Relaxed structures from a DFT study of the aqueous cleavage of the Zr-O bond of Zr(OH)3-OZr(OH)3 (a cluster model of ZrO2) by NH2OH (by its O); 3 further explicit waters

They can include metastable forms and fragments. Learned potentials proposed many of the starting structures.

The reactants' complex (15 H, 1 N, 11 O and 2 Zr atoms, singlet), relaxed in B3LYP-D4 in a continuum of water:
29
pbc="F F F"
O 1.325 0.512 -2.916
Zr 1.263 1.425 -1.125
O -0.997 1.837 -1.208
O 1.345 3.346 -1.729
O 0.478 -0.375 -0.216
Zr -0.973 -1.01 1.287
O 0.01 -2.823 1.094
O -2.29 -1.722 2.568
O -0.092 0.394 2.512
O -2.38 0.134 0.182
N -2.428 -1.127 -0.493
O 3.2 1.132 -0.649
O 1.592 -2.797 -1.033
O 1.01 2.197 1.031
H 1.231 -0.434 -3.094
H -1.321 2.742 -1.09
H -3.388 -1.482 -0.465
H -0.393 -3.626 1.452
H -2.895 -2.217 3.129
H -0.481 0.667 3.355
H 1.06 -2.996 -0.214
H 0.655 4.011 -1.852
H 0.955 -1.143 -0.608
H -2.149 -1.002 -1.471
H 3.621 1.406 0.178
H -1.598 1.227 -0.673
H 2.519 -2.868 -0.76
H 0.574 1.548 1.679
H 0.548 3.043 1.129

The products' complex (15 H, 1 N, 11 O and 2 Zr atoms, singlet), relaxed in B3LYP-D4 in a continuum of water:
29
pbc="F F F"
O -2.494 -2.133 3.013
Zr -1.59 -1.885 1.232
O 0.243 -2.73 0.826
O -0.264 -0.401 2.377
O -2.028 -0.316 0.076
Zr 1.381 0.934 -1.017
O -0.171 -0.044 -1.884
O 3.295 0.973 -1.636
O 1.264 1.174 1.039
O 0.607 2.867 -0.991
N 0.897 2.696 -2.37
O -2.626 -3.333 0.312
O 1.966 -1.181 -0.371
O -1.956 2.483 0.21
H -2.472 -1.472 3.72
H 0.255 -3.602 0.403
H 0.359 0.218 1.855
H -0.095 -0.764 -2.525
H 3.716 1.758 -2.015
H 1.076 2.07 1.355
H 0.244 -0.74 3.13
H 1.563 3.411 -2.678
H 0.037 2.764 -2.924
H -2.728 -3.618 -0.606
H -1.442 -0.234 -0.722
H 1.297 -1.783 0.096
H 2.8 -1.265 0.117
H -1.114 2.652 -0.261
H -2.021 1.501 0.239

An intermediate (15 H, 1 N, 11 O and 2 Zr atoms, singlet), relaxed in B3LYP-D4 in a continuum of water:
29
pbc="F F F"
O -0.121 -1.302 -2.691
Zr -1.37 0.323 -2.491
O -3.169 0.328 -3.406
O -0.448 1.469 -3.861
O -1.035 1.358 -0.844
Zr -0.158 1.117 0.934
O 0.828 0.561 3.077
O 1.403 2.418 0.78
O -1.426 2.216 2.062
O 1.405 -0.31 0.145
N 1.02 -1.609 -0.189
O -2.386 -1.123 -0.971
O 3.212 -0.286 2.132
O -1.095 -0.774 1.248
H 0.529 -1.292 -3.409
H -4.013 0.174 -2.96
H 1.756 0.242 2.928
H 0.902 1.325 3.67
H 2.339 2.298 0.991
H -1.497 2.385 3.01
H 0.385 1.957 -3.829
H 1.807 -2.261 -0.075
H 0.231 -1.88 0.435
H -2.466 -2.06 -1.205
H -1.951 -1.078 -0.054
H 2.651 -0.363 1.314
H 3.486 -1.19 2.346
H -1.486 -1.018 2.098
H 0.668 -1.626 -1.185

An intermediate (15 H, 1 N, 11 O and 2 Zr atoms, singlet), relaxed in B3LYP-D4 in a continuum of water:
29
pbc="F F F"
O 1.33 1.022 -3.455
Zr 1.438 1.509 -1.501
O -0.866 1.58 -1.545
O 1.455 3.516 -1.692
O 0.995 -0.458 -0.682
Zr -0.441 -1.38 0.709
O 0.611 -3.087 0.748
O -1.935 -1.976 1.99
O 0.356 -0.047 2.063
O -1.898 -0.601 -0.591
N -1.599 -1.822 -1.271
O 3.402 1.179 -1.275
O -1.363 -0.635 4.33
O 1.061 2.018 0.697
H 0.53 0.986 -3.996
H -1.333 0.735 -1.253
H -2.464 -2.361 -1.37
H 0.569 -3.826 0.126
H -2.868 -1.746 1.868
H -0.08 -0.007 2.936
H -0.918 -1.229 4.952
H 1.235 4.206 -1.052
H 1.713 -1.077 -0.888
H -1.234 -1.609 -2.204
H 3.887 0.365 -1.08
H -1.283 1.868 -2.37
H -1.613 -1.209 3.563
H 0.76 1.271 1.318
H 0.556 2.813 0.924

An intermediate (15 H, 1 N, 11 O and 2 Zr atoms, singlet), relaxed in B3LYP-D4 in a continuum of water:
29
pbc="F F F"
O 1.258 -4.092 -0.161
Zr 0.991 -2.172 0.064
O 2.576 -1.826 1.254
O -0.871 -2.235 0.92
O 0.569 0.089 0.318
Zr -1.276 1.451 -0.619
O -2.484 -0.391 0.087
O -0.792 0.351 -2.213
O -2.991 2.377 -1.078
O -1.203 1.873 1.418
N -0.399 1.193 2.361
O 1.145 -1.578 -1.871
O 2.453 1.714 -0.627
O 0.102 2.928 -1.077
H 1.313 -5.043 -0.296
H 2.797 -0.934 1.56
H -1.903 -1.148 0.432
H -3.12 -0.198 0.793
H -0.115 -0.363 -2.205
H -3.47 2.337 -1.917
H -1.287 -3.091 1.098
H -1.021 0.688 3.001
H 0.09 1.9 2.919
H 1.301 -2.22 -2.579
H 1.372 0.607 0.014
H 1.67 2.269 -0.899
H 0.373 0.397 1.312
H 0.096 3.744 -0.555
H 2.828 1.375 -1.454

A reactant or product on its own (5 H, 1 N, 4 O and 1 Zr atoms, singlet), relaxed in B3LYP-D4 in a continuum of water:
11
pbc="F F F"
N 1.592 0.175 0.628
O 1.222 0.812 -0.595
Zr -0.529 -0.148 -0.076
O -1.453 0.571 -1.702
O -1.551 0.489 1.514
O -0.611 -2.138 -0.17
H 1.88 0.876 1.319
H 2.364 -0.48 0.466
H -1.14 1.152 -2.408
H -1.596 1.397 1.849
H -0.178 -2.705 -0.825
